Relaxed structures: P-4m2 InGaP2(100) [zincblende (110)] on Fm-3m CaF2(110)

1 cell of InGaP2(100) on 1 of CaF2(110), with [010] along [1-10]; the film is strained by −3.7% and −5.0% in the plane and +3.4% along its normal. The learned potential PET-MAD placed the film on the substrate, for up to three pairs of terminations. DFT then relaxed up to 6 Å on each side of the interface, with the rest of the substrate held and the rest of the film rigid, and the same atoms of each slab alone.

The interface (10 Ca, 20 F, 6 Ga, 6 In and 12 P atoms), relaxed in r2SCAN+rVV10:
54
Lattice="3.8374 0 0 0 5.4269 0 0 0 56" pbc="T T F"
F 0.003 1.426 6.614
F 0.003 4 6.622
Ca 1.921 2.713 6.802
Ca 0.001 0 8.473
F 1.921 1.349 8.576
F 1.921 4.078 8.578
F 0.001 1.355 10.46
Ca 1.919 2.713 10.496
F 0.001 4.071 10.461
Ca 0 0 12.39
F 1.919 1.357 12.39
F 1.919 4.07 12.39
F 0 1.357 14.308
Ca 1.919 2.713 14.308
F 0 4.07 14.308
Ca 0 0 16.227
F 1.919 1.357 16.227
F 1.919 4.07 16.227
F 0 1.357 18.146
Ca 1.919 2.713 18.146
F 0 4.07 18.146
F 1.918 4.071 20.037
F 1.918 1.356 20.102
Ca 0 5.418 20.062
F 0 4.03 21.881
Ca 1.918 2.729 21.998
F 0 1.344 22.099
F 1.918 4.202 23.646
Ca 3.837 5.345 23.882
F 1.918 1.321 24.39
P 3.836 3.801 26.326
In 1.918 2.292 26.462
P 1.917 0.682 28.384
Ga 3.836 4.785 28.447
In 1.917 2.079 30.47
P 3.836 3.643 30.507
P 1.917 0.69 32.554
Ga 3.835 4.825 32.551
In 1.917 2.098 34.614
P 3.836 3.652 34.612
P 1.917 0.69 36.675
Ga 3.835 4.825 36.672
In 1.917 2.098 38.734
P 3.836 3.652 38.733
P 1.917 0.69 40.795
Ga 3.835 4.825 40.792
In 1.917 2.098 42.854
P 3.836 3.652 42.853
Ga 0 4.851 44.867
P 1.919 0.73 44.951
P 0.002 3.638 46.889
In 1.921 2.078 47.111
Ga 3.832 5.186 48.606
P 1.915 0.816 49.345

The strained slab of P-4m2 InGaP2(100) [zincblende (110)] alone (6 Ga, 6 In and 12 P atoms), relaxed in r2SCAN+rVV10:
24
Lattice="3.8374 0 0 0 5.4269 0 0 0 38.4" pbc="T T F"
P 3.831 3.898 7.604
In 1.912 2.48 8.157
Ga 3.833 4.801 9.805
P 1.914 0.697 9.87
In 1.914 2.105 11.947
P 3.832 3.67 11.914
P 1.913 0.686 13.992
Ga 3.831 4.82 13.989
In 1.913 2.094 16.052
P 3.832 3.648 16.051
P 1.913 0.686 18.113
Ga 3.831 4.82 18.11
In 1.913 2.094 20.172
P 3.832 3.648 20.171
P 1.913 0.686 22.233
Ga 3.831 4.82 22.23
In 1.913 2.094 24.293
P 3.832 3.648 24.291
Ga 3.834 4.846 26.305
P 1.915 0.725 26.389
P 3.836 3.633 28.327
In 1.918 2.073 28.549
Ga 3.828 5.182 30.045
P 1.911 0.812 30.783

The interface (10 Ca, 20 F, 6 Ga, 6 In and 12 P atoms), relaxed in r2SCAN+rVV10:
54
Lattice="3.8374 0 0 0 5.4269 0 0 0 56" pbc="T T F"
F 0.003 1.426 6.689
F 0.003 4 6.697
Ca 1.921 2.713 6.877
Ca 0.001 0 8.548
F 1.921 1.349 8.651
F 1.921 4.078 8.653
F 0.001 1.355 10.534
F 0.001 4.071 10.536
Ca 1.919 2.713 10.57
Ca 0 0 12.464
F 1.919 1.357 12.464
F 1.919 4.07 12.464
F 0 1.357 14.383
Ca 1.919 2.713 14.383
F 0 4.07 14.383
Ca 0 0 16.302
F 1.919 1.357 16.302
F 1.919 4.07 16.302
F 0 1.357 18.221
Ca 1.919 2.713 18.221
F 0 4.07 18.221
F 1.918 4.085 20.088
F 1.919 1.36 20.182
Ca 0 5.42 20.15
F 3.837 3.996 21.91
Ca 1.918 2.752 22.024
F 0 1.325 22.276
F 1.918 4.231 23.635
Ca 3.837 5.289 24.08
F 1.918 1.037 24.918
P 3.834 3.35 26.202
Ga 1.916 2.141 26.603
In 3.834 4.607 28.38
P 1.915 0.75 28.486
Ga 1.916 1.941 30.529
P 3.835 3.249 30.492
P 1.917 0.764 32.575
In 3.835 4.636 32.576
Ga 1.915 1.936 34.634
P 3.835 3.228 34.637
P 1.917 0.764 36.695
In 3.835 4.636 36.697
Ga 1.915 1.936 38.754
P 3.835 3.228 38.757
P 1.917 0.764 40.816
In 3.835 4.636 40.817
Ga 1.915 1.936 42.874
P 3.835 3.228 42.877
P 1.919 0.785 44.944
In 0 4.652 44.909
Ga 1.921 1.934 47.043
P 0.002 3.245 46.984
In 3.832 5.03 48.686
P 1.915 1.014 49.25

The strained slab of P-4m2 InGaP2(100) [zincblende (110)] alone (6 Ga, 6 In and 12 P atoms), relaxed in r2SCAN+rVV10:
24
Lattice="3.8374 0 0 0 5.4269 0 0 0 38.4" pbc="T T F"
P 3.832 3.359 7.593
Ga 1.913 2.314 8.357
In 3.834 4.609 9.827
P 1.915 0.747 10.064
P 3.834 3.273 11.996
Ga 1.915 1.96 12.09
P 1.914 0.766 14.108
In 3.832 4.638 14.109
Ga 1.913 1.938 16.167
P 3.832 3.23 16.17
P 1.914 0.766 18.228
In 3.832 4.638 18.23
Ga 1.913 1.938 20.287
P 3.832 3.23 20.29
P 1.914 0.766 22.348
In 3.832 4.638 22.35
Ga 1.913 1.938 24.407
P 3.832 3.23 24.41
In 3.835 4.654 26.442
P 1.916 0.787 26.477
P 3.837 3.247 28.517
Ga 1.918 1.936 28.576
In 3.829 5.032 30.219
P 1.913 1.016 30.783
